Relaxed structures: amorphous SiO2/HfO2 with an oxide layer of 75% Sr and 25% Yb

Each slab has the added oxide between SiO2 below and HfO2 above. Learned potentials melted, quenched and relaxed it. DFT then relaxed only its middle, for up to 12 steps.

A slab (Hf24O105Si24Sr6Yb2), relaxed in r2SCAN:
161
Lattice="10.5 0 0 0 10.5 0 0 0 29" pbc="T T F"
O 8.869 8.301 5.254
O 10.175 5.834 5.375
O 0.759 0.532 5.511
O 6.502 7.397 5.501
O 6.655 10.052 5.504
O 6.299 2.237 5.64
O 0.396 3.266 5.557
O 8.28 4 5.655
O 0.887 8.255 5.815
Si 10.03 7.358 5.941
Si 7.415 8.677 5.898
Si 9.808 4.388 6.049
O 5.803 4.938 6.053
Si 6.811 3.659 6.247
Si 0.844 1.93 6.362
Si 6.358 0.833 6.485
Si 0.954 9.727 6.497
Si 6.037 6.415 6.696
O 2.39 1.992 6.925
O 4.859 0.7 7.201
O 2.43 9.941 7.165
O 4.779 7.23 7.338
O 7.738 0.859 7.383
O 9.678 7.114 7.505
O 7.6 8.695 7.54
O 10.159 9.803 7.519
Si 3.263 0.778 7.635
O 10.222 1.77 7.561
O 9.866 4.404 7.664
O 6.827 3.411 7.843
O 7.197 6.24 7.855
Si 9.21 0.554 8.03
Si 8.287 7.394 8.273
O 2.878 5.903 8.405
O 4.265 3.652 8.662
Si 3.914 7.117 8.681
O 1.588 3.727 8.936
Si 0.069 4.254 9.098
O 3.11 8.46 9.084
O 3.107 0.936 9.222
Si 5.855 3.414 9.161
Si 2.989 4.465 9.192
O 9.018 0.429 9.634
O 5.888 1.916 9.819
O 0.077 5.685 9.842
O 8.58 7.395 9.871
O 0.592 8.222 9.948
O 4.759 6.8 10.065
O 9.837 3.275 10.159
O 6.313 4.473 10.204
Si 2.119 8.482 10.352
Si 10.107 7.07 10.502
Si 3.005 0.73 10.801
O 3.125 4.855 10.786
O 2.098 9.903 11.122
Si 8.602 0.326 11.2
Si 5.798 1.354 11.341
Si 3.799 6.241 11.307
O 4.445 0.426 11.436
O 2.623 7.386 11.444
O 6.982 0.197 11.454
O 2.255 1.956 11.503
Sr 7.057 6.02 11.569
Si 9.641 3.193 11.759
O 8.993 1.723 12.014
O 9.184 9.602 12.009
O 10.091 6.971 12.084
O 8.725 4.334 12.424
O 5.869 2.385 12.53
O 4.644 6.063 12.641
O 0.488 3.341 12.726
Si 1.776 2.304 13.032
Sr 0.617 9.217 13.289
O 1.348 0.983 13.848
Yb 10.009 5.677 13.764
O 7.941 6.682 13.807
Sr 7.421 9.12 13.764
O 2.892 3.08 13.875
Sr 7.39 2.814 14.141
O 1.83 6.231 14.106
Yb 3.778 4.873 14.264
O 9.256 9.72 15.074
O 5.777 4.858 15.221
O 8.815 4.536 15.276
O 5.911 10.332 15.405
Hf 7.367 5.928 15.511
O 10.235 6.986 15.704
O 1.408 8.886 15.806
Hf 1.83 6.861 15.926
Sr 2.244 0.729 16.081
O 2.704 4.889 16.12
O 6.915 7.804 16.129
O 3.811 7.742 16.402
O 6.213 2.453 16.494
Hf 10.034 8.915 16.568
Si 6.096 0.848 16.655
Hf 5.39 8.692 16.901
O 4.693 0.306 17.474
O 7.339 0.271 17.537
Sr 9.703 4.173 17.482
O 0.363 0.037 17.566
O 7.465 5.349 17.655
O 1.05 5.86 17.727
O 1.28 2.752 17.988
Hf 5.815 4.009 17.999
Hf 2.542 4.314 17.984
O 4.352 5.419 17.992
O 4.003 2.911 18.23
O 9.459 7.774 18.502
O 5.784 7.838 18.729
O 9.268 2.334 18.882
Hf 0.496 1.191 19.126
Hf 7.75 6.587 19.249
O 2.428 7.839 19.203
Hf 7.781 1.108 19.33
Hf 4.385 1.252 19.334
O 6.275 2.563 19.255
Hf 4.129 6.805 19.375
Hf 0.663 6.899 19.358
O 2.509 0.556 19.658
O 2.456 5.307 19.822
O 6.087 5.388 19.809
O 9.434 5.543 19.771
O 9.428 0.005 19.867
O 5.943 0.085 19.873
O 0.715 1.33 21.418
O 4.218 1.325 21.417
O 7.723 1.329 21.422
O 0.718 6.581 21.43
O 4.22 6.576 21.427
O 7.726 6.578 21.426
O 4.218 4.049 21.616
O 0.722 4.053 21.626
O 7.723 4.052 21.621
O 0.722 9.3 21.618
O 4.223 9.298 21.612
O 7.726 9.301 21.615
Hf 2.471 5.167 21.913
Hf 5.97 5.166 21.907
Hf 9.472 5.17 21.914
Hf 2.473 10.415 21.898
Hf 5.974 10.416 21.901
Hf 9.473 10.42 21.904
Hf 0.72 2.578 23.008
Hf 4.219 2.578 23.003
Hf 7.721 2.58 23.008
Hf 0.723 7.834 23.013
Hf 4.224 7.832 23.008
Hf 7.725 7.832 23.008
O 2.468 1.285 23.369
O 5.97 1.285 23.374
O 9.47 1.287 23.378
O 2.472 3.726 23.441
O 5.967 3.727 23.431
O 9.47 3.729 23.44
O 2.473 6.539 23.384
O 5.976 6.536 23.378
O 9.472 6.54 23.388
O 2.476 8.981 23.431
O 5.974 8.979 23.429
O 9.474 8.983 23.436

A slab (Hf24O105Si24Sr6Yb2), relaxed in r2SCAN:
161
Lattice="10.5 0 0 0 10.5 0 0 0 29" pbc="T T F"
O 4.819 0.511 5.205
O 2.461 5.691 5.369
O 5.513 8.206 5.357
O 10.147 10.12 5.445
O 2.208 0.648 5.533
O 5.112 5.533 5.546
O 7.657 6.452 5.51
O 1.726 8.403 5.472
O 7.354 10.024 5.473
O 3.628 3.132 5.559
O 10.402 6.494 5.739
Si 5.764 9.775 5.8
Si 3.611 1.467 5.882
Si 6.106 6.777 5.949
Si 3.704 4.766 5.972
Si 1.471 6.856 6.006
Si 1.202 9.896 5.952
Si 8.765 9.824 6.29
Si 8.962 6.721 6.481
O 8.879 8.307 6.886
O 5.441 9.821 7.407
O 8.666 0.412 7.479
O 3.866 1.414 7.482
O 8.414 3.063 7.627
O 3.632 4.993 7.592
O 1.766 6.825 7.615
O 6.324 6.992 7.554
O 1.096 9.805 7.556
O 8.94 5.704 7.761
Si 5.03 0.634 8.299
O 6.371 1.542 8.349
Si 7.987 1.631 8.276
Si 3.048 6.274 8.437
Si 8.961 4.293 8.557
O 4.09 7.516 8.635
O 0.04 3.918 8.918
Si 5.631 7.119 8.973
O 0.89 1.332 9.147
Si 0.971 10.214 9.113
Si 0.972 2.837 9.741
O 6.464 8.27 9.712
O 4.436 0.934 9.8
O 8.576 1.458 9.794
O 2.417 5.786 9.842
O 2.313 9.576 9.817
O 2.606 3.006 9.901
O 8.172 4.462 9.911
O 5.489 5.844 9.945
O 10.084 9.749 9.896
Si 3.924 2.3 10.567
Si 8.995 0.19 10.71
O 5.123 3.389 10.735
Si 5.194 4.926 11.243
Si 6.354 8.947 11.155
Si 3.14 9.15 11.164
O 7.561 10.03 11.184
O 0.383 2.877 11.274
O 4.785 9.4 11.344
Si 2.448 6.078 11.447
O 2.936 7.626 11.559
Sr 9.281 4.842 11.872
O 3.77 5.245 11.98
O 9.735 0.665 12.076
O 3.6 1.818 12.084
O 1.125 5.826 12.293
O 2.377 9.985 12.313
O 6.323 5.303 12.374
O 6.702 7.95 12.372
Si 10.47 2.02 12.628
Si 2.75 0.85 13.062
Si 6.776 6.601 13.295
O 1.363 1.637 13.411
O 9.519 2.931 13.508
O 8.28 6.242 13.791
O 3.565 0.505 14.395
Sr 0.287 6.458 14.641
O 5.965 6.982 14.631
Sr 5.874 9.805 14.863
Sr 8.469 2.541 15.786
Sr 2.791 2.731 15.762
O 1.62 4.896 16.009
Yb 7.65 6.195 16.048
O 1.567 8.188 16.009
O 6.577 1.131 16.083
Sr 3.76 6.403 16.142
Yb 2.762 10.019 16.25
O 1.203 1.019 16.309
O 9.305 4.864 16.253
O 9.263 7.602 16.396
O 5.841 4.854 16.455
O 4.731 8.649 16.687
O 4.027 1.078 17.102
Hf 0.309 4.589 17.547
Hf 0.163 8.314 17.548
Hf 5.826 1.205 17.936
O 9.798 2.718 17.86
O 9.765 10.145 17.892
O 7.158 2.971 18.047
O 1.773 3.063 18.034
O 6.854 6.602 18.149
O 7.095 9.906 18.056
Hf 0.625 1.16 18.207
O 1.071 6.474 18.212
O 1.803 9.787 18.169
Hf 5.805 4.543 18.385
Hf 5.719 8.494 18.476
O 3.886 5.24 18.643
O 4.804 2.833 18.983
O 9.402 4.895 19.227
O 4.859 10.237 19.196
O 3.983 7.877 19.314
O 9.425 8.062 19.32
Hf 8.467 10.025 19.549
Hf 8.495 2.875 19.561
Hf 2.961 3.094 19.602
Hf 2.529 6.473 19.62
Hf 8.257 6.496 19.7
Hf 3.025 9.748 19.719
O 9.683 1.207 19.867
O 2.078 1.228 19.954
O 7.144 1.225 20.013
O 6.96 4.737 20.121
O 1.792 4.66 20.192
O 1.684 8.233 20.228
O 6.982 8.253 20.173
O 2.947 2.957 21.754
O 8.2 2.957 21.772
O 2.943 6.455 21.753
O 8.195 6.461 21.771
O 2.948 9.97 21.755
O 8.204 9.967 21.772
O 0.417 2.957 21.958
O 5.674 2.959 21.964
O 0.415 6.456 21.954
O 5.669 6.461 21.957
O 0.42 9.959 21.959
O 5.675 9.962 21.963
Hf 1.535 1.209 22.24
Hf 1.531 4.707 22.237
Hf 1.53 8.208 22.236
Hf 6.789 1.21 22.257
Hf 6.785 4.71 22.254
Hf 6.784 8.21 22.255
Hf 4.194 2.958 23.344
Hf 4.193 6.458 23.342
Hf 4.197 9.962 23.343
Hf 9.452 2.955 23.354
Hf 9.449 6.455 23.353
Hf 9.454 9.957 23.355
O 2.904 1.214 23.715
O 8.158 1.209 23.733
O 2.9 4.71 23.711
O 8.154 4.708 23.728
O 2.901 8.211 23.705
O 8.154 8.21 23.728
O 0.101 1.206 23.775
O 5.344 1.209 23.776
O 0.097 4.706 23.772
O 5.34 4.712 23.772
O 0.097 8.203 23.77
O 5.339 8.209 23.773

A slab (Hf24O105Si24Sr6Yb2), relaxed in r2SCAN:
161
Lattice="10.5 0 0 0 10.5 0 0 0 29" pbc="T T F"
O 3.666 2.724 5.236
O 3.032 5.545 5.159
O 1.016 7.548 5.194
O 10.329 9.98 5.385
O 8.821 7.913 5.46
O 4.324 0.111 5.62
O 6.169 8.656 5.584
O 1.853 0.997 5.767
O 6.963 6.157 5.824
Si 2.386 6.914 5.841
O 3.54 8.05 5.822
O 9.912 2.078 5.88
Si 3.625 4.202 5.926
Si 10.304 8.427 5.862
Si 3.38 1.358 6.088
Si 7.364 7.682 6.128
Si 0.332 0.782 6.203
Si 4.714 9.126 6.165
O 7.902 3.769 6.312
O 5.187 4.408 6.293
O 10.488 4.592 6.604
Si 9.413 3.357 6.748
Si 6.7 4.818 6.67
O 2.556 3.998 7.149
O 1.871 6.428 7.325
O 10.494 8.426 7.493
Si 1.29 4.928 7.561
O 3.558 1.579 7.695
O 7.48 7.823 7.727
O 0.295 0.471 7.806
O 4.841 9.188 7.767
O 9.469 2.91 8.309
O 6.757 5.049 8.281
Si 10.331 9.633 8.582
O 8.696 9.928 8.688
O 4.723 3.605 8.909
Si 7.739 8.669 9.044
Si 4.073 2.128 9.104
O 0.833 4.704 9.063
Si 4.871 9.657 9.327
O 5.08 0.823 9.559
Si 10.085 3.744 9.627
Si 6.111 4.241 9.6
O 6.445 9.322 9.786
O 0.338 9.305 10.064
O 2.913 2.06 10.193
O 6.82 2.909 10.236
O 8.566 7.883 10.209
O 3.862 8.991 10.337
O 9.051 4.625 10.394
O 0.382 2.678 10.572
O 5.756 5.396 10.676
Yb 7.054 0.946 10.897
Sr 3.526 6.465 11.117
Si 9.581 8.921 11.082
Si 1.865 2.813 11.243
O 2.417 4.314 11.543
O 8.715 10.178 11.513
Sr 7.925 5.961 11.772
O 10.229 7.832 12.108
O 1.975 1.94 12.597
Sr 3.012 10.194 12.552
O 6.14 0.675 12.796
O 3.091 7.782 13.269
Sr 3.236 3.672 13.71
Si 0.052 8.274 13.661
O 0.8 9.667 13.672
O 7.489 2.601 13.904
O 8.111 5.141 14.046
O 5.499 4.518 14.124
Si 6.817 1.148 14.177
O 8.973 8.217 14.205
Si 7.008 4.06 14.464
O 0.829 7.112 14.523
Si 2.531 7.248 14.688
O 7.98 0.158 14.751
O 3.349 0.837 14.919
O 3.1 5.767 14.994
Si 8.454 9.257 15.374
O 5.833 1.407 15.461
Sr 1.106 0.516 15.608
Si 4.297 1.566 15.957
Sr 8.833 6.226 15.967
O 2.788 8.21 16.012
O 3.743 3.148 16.127
O 6.916 4.036 16.13
Yb 4.814 5.264 16.188
O 7.351 8.419 16.189
O 9.869 9.364 16.209
O 4.245 1.226 17.559
O 6.13 6.474 17.583
O 3.547 6.224 17.78
O 1.347 1.991 17.86
O 1.532 9.863 17.88
O 8.688 2.154 17.95
Hf 7.026 3.412 18.049
O 8.736 4.646 17.98
Hf 3.049 8.285 18.026
O 5.049 4.078 18.116
O 1.518 4.419 18.069
Hf 10.226 8.877 18.144
O 4.96 9.155 18.12
Hf 3.181 3.149 18.233
Hf 6.844 8.379 18.218
O 8.371 9.878 18.156
O 8.877 7.357 18.317
Hf 10.326 3.289 18.536
O 1.095 7.401 18.469
O 6.518 1.756 19.176
Hf 4.896 0.379 19.389
Hf 4.997 5.908 19.352
Hf 1.544 0.669 19.495
Hf 8.345 0.782 19.496
Hf 1.842 5.862 19.48
Hf 8.364 5.894 19.568
O 3.251 1.822 19.73
O 6.879 4.505 19.847
O 10.271 1.892 19.917
O 3.339 4.499 19.93
O 6.716 7.116 19.859
O 3.408 7.171 19.884
O 3.159 9.802 19.881
O 10.296 9.828 19.915
O 10.29 4.838 19.962
O 6.693 9.855 19.953
O 1.513 0.469 21.586
O 5.02 0.471 21.581
O 8.523 0.465 21.59
O 1.509 5.716 21.587
O 5.019 5.716 21.583
O 8.515 5.715 21.586
O 1.513 3.192 21.775
O 5.016 3.195 21.776
O 8.514 3.187 21.776
O 1.518 8.444 21.778
O 5.021 8.446 21.766
O 8.523 8.441 21.778
Hf 3.264 4.312 22.068
Hf 6.767 4.312 22.07
Hf 10.263 4.311 22.068
Hf 3.27 9.563 22.064
Hf 6.774 9.564 22.065
Hf 10.27 9.564 22.076
Hf 1.516 1.727 23.167
Hf 5.017 1.729 23.165
Hf 8.516 1.727 23.171
Hf 1.514 6.978 23.167
Hf 5.017 6.981 23.16
Hf 8.516 6.976 23.168
O 3.272 0.439 23.532
O 6.768 0.44 23.534
O 10.271 0.438 23.547
O 3.265 5.691 23.532
O 6.768 5.69 23.538
O 10.264 5.687 23.538
O 3.265 2.88 23.595
O 6.765 2.881 23.599
O 10.264 2.879 23.596
O 3.271 8.13 23.589
O 6.765 8.131 23.59
O 10.267 8.129 23.603

A slab (Hf24O105Si24Sr6Yb2), relaxed in r2SCAN:
161
Lattice="10.5 0 0 0 10.5 0 0 0 29" pbc="T T F"
O 9.397 2.346 5.203
O 0.727 4.237 5.236
O 8.346 4.826 5.21
Si 9.644 3.925 5.605
O 1.41 1.772 5.673
O 10.32 10.194 5.694
O 6.551 6.678 5.816
O 3.377 3.662 5.88
Si 10.37 1.303 5.989
Si 1.814 3.294 6.083
O 2.364 9.515 6.198
Si 7.235 5.285 6.326
O 4.699 8.564 6.422
O 6.019 4.172 6.471
Si 0.819 9.331 6.648
O 4.219 6.012 6.741
Si 5.361 7.169 6.808
Si 4.443 4.417 6.864
O 0.429 7.787 6.977
O 9.6 4.135 7.191
Si 3.451 9.07 7.326
O 9.992 1.498 7.57
O 1.483 3.366 7.681
O 7.773 5.666 7.836
O 0.869 9.965 8.149
O 2.749 7.837 8.164
Si 0.24 4.218 8.31
Si 1.226 7.245 8.325
O 5.928 7.349 8.336
O 4.053 10.207 8.329
O 4.112 3.984 8.389
O 0.948 5.666 8.421
Si 10.428 0.563 8.824
Si 7.09 6.456 9.071
O 9.068 0.052 9.542
O 9.924 3.74 9.588
Si 4.895 10.042 9.741
O 6.381 0.214 9.753
O 0.827 1.377 9.907
Si 3.602 4.338 9.897
O 3.531 5.973 9.905
O 0.886 7.666 9.888
O 8.26 7.022 10.03
O 2.112 3.719 10.211
O 6.071 5.868 10.187
O 4.903 8.48 10.253
Si 4.767 6.844 10.517
Si 7.838 0.474 10.576
O 8.127 2.14 10.817
O 3.967 0.271 10.858
Si 1.277 2.528 10.94
Si 9.132 3.402 10.965
O 4.573 3.765 11.064
O 8.545 4.8 11.507
Si 0.927 7.416 11.498
Si 8.463 6.447 11.575
O 10.487 3.026 11.861
O 7.8 10.152 11.926
O 9.914 7.053 11.995
O 2.241 1.923 12.07
O 4.639 6.855 12.089
Si 3.541 1.002 12.216
O 1.84 6.3 12.24
O 1.25 8.882 12.185
Si 4.966 3.495 12.653
O 7.489 6.94 12.748
O 4.807 1.841 12.752
Sr 5.802 8.925 13.042
O 6.385 3.953 13.201
O 3.123 10.406 13.348
O 3.79 4.227 13.555
Hf 3.45 6.265 13.57
Si 1.885 9.301 13.634
Sr 9.049 8.764 13.965
O 2.786 8.099 14.202
Sr 0.645 4.248 14.304
Yb 6.987 5.608 14.542
O 5.09 7.005 14.566
O 0.744 9.761 14.647
O 7.073 9.894 14.778
Sr 7.195 1.937 14.967
O 8.836 3.746 15.163
O 2.741 5.751 15.449
O 8.946 6.19 15.373
O 4.954 2.414 15.468
O 2.055 2.866 15.742
Sr 3.545 0.659 15.837
Hf 3.974 3.992 15.898
O 5.679 5.012 16.075
Hf 3.83 7.78 16.171
Si 9.137 4.867 16.385
O 9.069 9.132 16.351
O 5.034 9.285 16.36
O 2.417 9.146 16.592
Hf 7.064 9.476 16.773
O 0.235 4.512 16.858
Hf 0.461 9.21 16.912
O 7.136 0.987 17.221
O 0.141 0.817 17.519
Hf 1.204 2.564 17.526
O 0.416 7.192 17.529
O 6.87 7.525 17.549
O 8.096 4.739 17.578
O 3.741 4.457 17.85
O 3.007 1.726 17.901
O 3.397 7.034 17.909
Hf 1.899 5.719 18.082
Yb 6.111 5.244 18.174
O 5.696 3.191 18.863
O 6.248 9.785 18.909
O 1.73 3.803 18.977
O 0.907 9.227 18.972
Hf 6.65 1.356 19.104
O 8.92 9.141 19.326
Hf 3.688 2.857 19.364
Sr 3.42 9.385 19.421
Hf 10.247 0.326 19.509
Hf 10.211 7.548 19.457
Hf 6.978 8.002 19.493
O 5.493 6.656 19.812
O 4.771 1.163 19.944
O 8.515 1.302 19.873
O 1.407 6.445 19.859
O 8.513 6.63 19.92
O 1.457 1.198 19.957
O 3.302 2.655 21.549
O 6.802 2.657 21.55
O 10.296 2.659 21.551
O 3.301 7.907 21.561
O 6.802 7.909 21.562
O 10.294 7.91 21.563
O 3.303 0.128 21.747
O 6.804 0.129 21.75
O 10.303 0.13 21.75
O 3.304 5.381 21.753
O 6.805 5.382 21.754
O 10.304 5.383 21.757
Hf 1.553 1.244 22.032
Hf 5.055 1.243 22.032
Hf 8.553 1.247 22.035
Hf 1.553 6.496 22.046
Hf 5.055 6.495 22.046
Hf 8.553 6.499 22.049
Hf 3.304 3.906 23.135
Hf 6.805 3.906 23.137
Hf 10.304 3.907 23.138
Hf 3.303 9.162 23.141
Hf 6.803 9.161 23.144
Hf 10.302 9.163 23.145
O 1.552 2.613 23.503
O 5.053 2.612 23.504
O 8.552 2.614 23.51
O 1.55 7.867 23.516
O 5.052 7.866 23.518
O 8.55 7.867 23.524
O 1.557 5.054 23.569
O 5.054 5.053 23.568
O 8.555 5.055 23.57
O 1.554 10.309 23.563
O 5.052 10.309 23.564
O 8.553 10.31 23.566

A slab (Hf24O105Si24Sr6Yb2), relaxed in r2SCAN:
161
Lattice="10.5 0 0 0 10.5 0 0 0 29" pbc="T T F"
O 6.332 1.3 5.13
O 9.19 0.723 5.151
O 3.861 0.31 5.293
O 1.359 10.039 5.377
O 3.289 8.157 5.557
O 3.444 5.372 5.709
Si 7.74 1.018 5.904
Si 2.856 9.693 5.939
Si 10.483 0.13 6.022
Si 4.929 1.329 5.984
O 4.402 2.863 6.064
Si 3.821 6.833 6.336
O 5.456 6.79 6.353
O 7.414 4.981 6.623
O 1.947 3.514 6.709
Si 3.469 4.04 6.659
O 8.003 7.577 6.719
O 7.447 10.14 6.686
O 0.426 1.409 6.892
O 7.867 2.301 6.891
O 9.841 3.925 6.857
O 9.927 9.384 6.895
Si 6.879 6.454 7.048
Si 0.567 2.962 7.283
Si 8.284 3.799 7.319
Si 8.409 9.022 7.324
O 5.157 0.792 7.517
O 3.045 9.826 7.57
O 3.082 6.84 7.814
O 3.98 4.497 8.164
O 5.314 8.679 8.337
Si 4.472 10.071 8.343
O 6.716 6.516 8.667
O 0.556 2.949 8.901
O 8.104 3.951 8.911
O 8.279 9.181 8.916
Si 3.006 6.733 9.455
Si 5.873 7.64 9.46
Si 4.124 4.126 9.725
O 4.07 0.057 9.838
O 1.727 7.56 9.956
O 5.672 4.267 10.182
O 3.015 5.251 10.153
O 4.458 7.242 10.162
O 3.729 2.659 10.265
Si 7.248 3.698 10.312
O 1.607 1.177 10.374
O 7.158 2.022 10.42
Si 0.629 2.493 10.455
Si 8.397 8.747 10.458
Si 3.196 1.158 10.677
O 6.865 8.091 10.685
O 9.637 7.785 10.806
O 9.701 1.981 11.036
O 8.477 10.167 11.15
Si 8.274 1.242 11.328
Si 0.733 7.63 11.292
O 1.098 3.596 11.554
O 7.821 4.279 11.667
O 0.909 6.194 12.004
O 1.126 8.887 12.18
O 3.377 0.952 12.251
Si 1.602 4.833 12.641
Sr 5.32 7.488 12.745
O 3.196 4.849 12.845
O 7.917 1.376 12.882
Sr 4.637 2.976 13.063
Sr 9.314 3.384 13.456
Yb 2.157 10.131 13.456
O 7.118 8.977 13.554
O 3.747 8.826 13.842
O 0.817 4.565 14.031
O 5.428 1.05 14.341
Hf 7.166 0.2 14.4
O 0.811 1.128 14.528
O 5.464 7.046 15.153
Sr 8.28 7.494 15.207
O 8.279 2.026 15.345
O 3.066 2.613 15.315
O 10.419 8.39 15.535
O 2.847 0.184 15.747
Si 1.867 1.527 15.682
Hf 4.136 8.46 15.727
O 7.77 4.763 15.764
O 5.922 3.029 16.046
Hf 4.604 1.482 16.148
O 2.412 7.543 16.061
Si 7.538 3.195 16.215
Sr 1.953 4.827 16.238
O 7.676 9.732 16.171
O 5.202 10.039 16.507
Sr 9.755 0.317 16.622
Si 0.965 7.985 16.671
Yb 5.94 5.77 16.813
O 1.169 1.995 17.08
O 4.196 4.714 17.287
O 0.641 6.71 17.648
O 4.848 7.611 17.604
O 7.532 7.384 17.698
O 1.047 9.277 17.652
O 7.976 2.94 17.761
Hf 6.478 9.247 17.915
O 4.338 2.072 18.073
O 1.081 4.248 18.61
O 7.31 0.255 18.82
O 10.087 0.705 19.046
Hf 4.387 4.172 19.122
O 6.072 5.47 19.127
O 4.678 9.742 19.061
Hf 0.94 2.334 19.209
Hf 7.929 1.986 19.475
O 3.177 5.815 19.507
Hf 0.834 5.967 19.48
Hf 7.741 6.596 19.547
Hf 4.253 7.569 19.501
Hf 0.735 9.623 19.548
O 2.189 0.603 19.569
Hf 4.1 0.989 19.676
O 9.426 5.656 19.691
O 6.044 2.795 20.003
O 2.863 2.992 20.032
O 6.259 8.072 19.988
O 2.445 8.331 20.015
O 9.763 8.348 20.025
O 9.659 2.927 20.07
O 0.89 1.687 21.633
O 4.387 1.688 21.634
O 7.889 1.687 21.634
O 0.891 6.938 21.637
O 4.388 6.937 21.638
O 7.886 6.939 21.638
O 0.888 4.209 21.826
O 4.388 4.209 21.83
O 7.889 4.209 21.828
O 0.888 9.459 21.828
O 4.391 9.461 21.827
O 7.887 9.459 21.831
Hf 2.637 3.091 22.118
Hf 6.138 3.092 22.119
Hf 9.638 3.091 22.118
Hf 2.639 8.342 22.121
Hf 6.137 8.34 22.124
Hf 9.638 8.341 22.122
Hf 0.889 0.426 23.214
Hf 4.39 0.426 23.216
Hf 7.889 0.425 23.217
Hf 0.889 5.675 23.216
Hf 4.388 5.675 23.219
Hf 7.888 5.675 23.217
O 2.637 1.715 23.591
O 6.139 1.709 23.586
O 9.638 1.711 23.587
O 2.635 4.524 23.645
O 6.139 4.52 23.648
O 9.639 4.522 23.645
O 2.638 6.966 23.594
O 6.135 6.96 23.593
O 9.638 6.962 23.591
O 2.64 9.775 23.644
O 9.639 9.771 23.649
O 6.137 9.769 23.652

A slab (Hf24O105Si24Sr6Yb2), relaxed in r2SCAN:
161
Lattice="10.5 0 0 0 10.5 0 0 0 29" pbc="T T F"
O 3.067 4.83 5.187
O 5.625 4.54 5.307
O 4.667 7.1 5.255
O 2.52 8.545 5.383
O 5.421 1.825 5.568
O 1.335 2.779 5.597
O 0.708 10.421 5.64
Si 4.436 5.567 5.701
O 0.04 7.7 5.717
O 4.965 9.688 5.7
O 9.241 5.176 5.828
Si 4.02 8.399 5.992
O 3.071 0.876 6.088
O 7.597 3.036 6.066
Si 1.106 8.886 6.1
Si 1.522 1.25 6.202
Si 5.995 3.208 6.172
Si 2.011 4.146 6.229
Si 4.64 0.647 6.334
Si 10.241 6.297 6.495
O 1.077 5.396 6.683
Si 8.636 4.002 6.797
O 4.352 5.691 7.322
O 9.753 3.099 7.538
O 7.549 10.441 7.454
O 2.792 3.655 7.582
O 3.855 8.33 7.621
O 1.115 1.322 7.748
O 5.402 3.393 7.696
O 1.316 8.785 7.726
O 5.012 0.699 7.918
O 9.558 6.74 7.914
O 7.817 4.798 7.953
Si 4.153 4.334 8.181
Si 6.46 0.068 8.527
Si 10.461 2.067 8.556
Si 2.661 8.774 8.644
Si 8.626 5.834 8.883
O 9.493 1.016 9.238
O 6.135 9.181 9.42
O 2.517 7.257 9.456
O 7.569 6.832 9.576
O 3.848 4.757 9.708
O 6.87 1.138 9.814
O 0.614 2.935 9.806
O 2.596 9.84 9.822
O 9.599 5.183 10.048
Si 6.39 7.793 10.171
Si 3.559 6.286 10.308
O 4.998 6.985 10.296
Si 8.36 1.288 10.357
Si 10.064 3.776 10.764
O 8.711 2.829 10.95
Sr 2.564 1.344 11.088
Sr 0.699 7.598 11.123
O 8.771 0.238 11.505
O 2.759 6.167 11.701
O 6.875 7.97 11.716
O 0.238 4.029 12.177
Si 9.639 0.048 12.864
O 0.549 0.896 12.93
O 3.812 3.602 12.931
O 9.919 8.965 13.015
O 5.676 9.787 13.042
Si 6.286 8.281 13.188
Yb 2.022 4.807 13.281
O 3.24 0.541 13.366
O 6.47 4.278 13.36
O 0.717 6.618 13.368
Sr 8.709 3.393 13.627
O 5.572 1.794 13.724
Si 4.797 0.38 13.841
Si 5.163 3.39 13.768
O 5.154 7.301 13.828
O 8.66 0.794 13.964
O 7.541 7.883 14.168
Hf 9.586 7.274 14.26
Sr 2.846 7.892 14.602
Hf 1.63 1.102 14.761
O 1.714 3.169 14.805
O 8.686 5.567 14.792
Yb 6.532 5.884 14.815
O 2.852 5.551 15.18
O 4.675 10.235 15.341
O 5.064 3.84 15.384
O 1.451 9.723 15.387
Si 8.739 1.009 15.615
O 7.891 2.374 15.823
O 10.365 1.186 15.89
O 10.37 7.628 15.982
Hf 2.977 3.933 16.244
O 3.076 1.576 16.29
O 8.501 10.069 16.293
Si 4.382 0.634 16.695
Hf 10.403 9.482 16.765
O 5.584 1.623 16.983
O 6.678 5.564 16.981
Hf 6.54 3.294 17.188
Sr 9.315 5.84 17.548
O 1.6 4.386 17.629
O 4.59 4.229 17.91
O 4.309 10.07 17.882
O 8.37 3.631 18.122
O 1.25 10.028 18.111
O 9.571 8.314 18.38
Hf 5.65 6.258 18.644
O 8.423 0.72 18.789
O 4.031 7.401 19.004
O 6.659 7.938 19
O 6.353 2.601 19.284
O 2.81 2.273 19.482
Hf 1.324 3.937 19.542
Hf 4.839 9.177 19.544
Hf 8.337 9.395 19.535
Hf 1.387 0.701 19.618
O 0.056 2.315 19.621
Hf 8.415 2.452 19.643
Hf 4.531 3.352 19.729
Sr 1.482 7.684 19.664
O 10.41 5.246 19.988
O 6.176 5.106 20.078
O 3.083 4.837 20.168
O 3.032 10.06 20.201
O 6.494 10.168 20.196
O 10.195 10.133 20.256
O 1.337 3.638 21.762
O 4.834 3.636 21.763
O 8.334 3.637 21.761
O 1.336 8.888 21.76
O 4.834 8.886 21.761
O 8.336 8.887 21.759
O 1.337 0.915 21.955
O 4.836 0.914 21.956
O 8.335 0.914 21.954
O 1.336 6.164 21.955
O 4.836 6.163 21.958
O 8.337 6.163 21.954
Hf 3.085 5.05 22.247
Hf 6.585 5.05 22.246
Hf 10.086 5.05 22.246
Hf 3.085 10.301 22.245
Hf 6.585 10.301 22.244
Hf 10.086 10.301 22.243
Hf 1.337 2.386 23.344
Hf 4.836 2.385 23.346
Hf 8.336 2.386 23.345
Hf 1.336 7.637 23.345
Hf 4.837 7.636 23.346
Hf 8.336 7.636 23.342
O 3.083 3.681 23.721
O 6.585 3.682 23.721
O 10.085 3.679 23.718
O 3.084 8.931 23.719
O 6.586 8.932 23.718
O 10.084 8.93 23.716
O 3.087 1.239 23.769
O 6.586 1.24 23.769
O 10.085 1.239 23.768
O 3.086 6.49 23.771
O 6.587 6.491 23.768
O 10.086 6.489 23.77
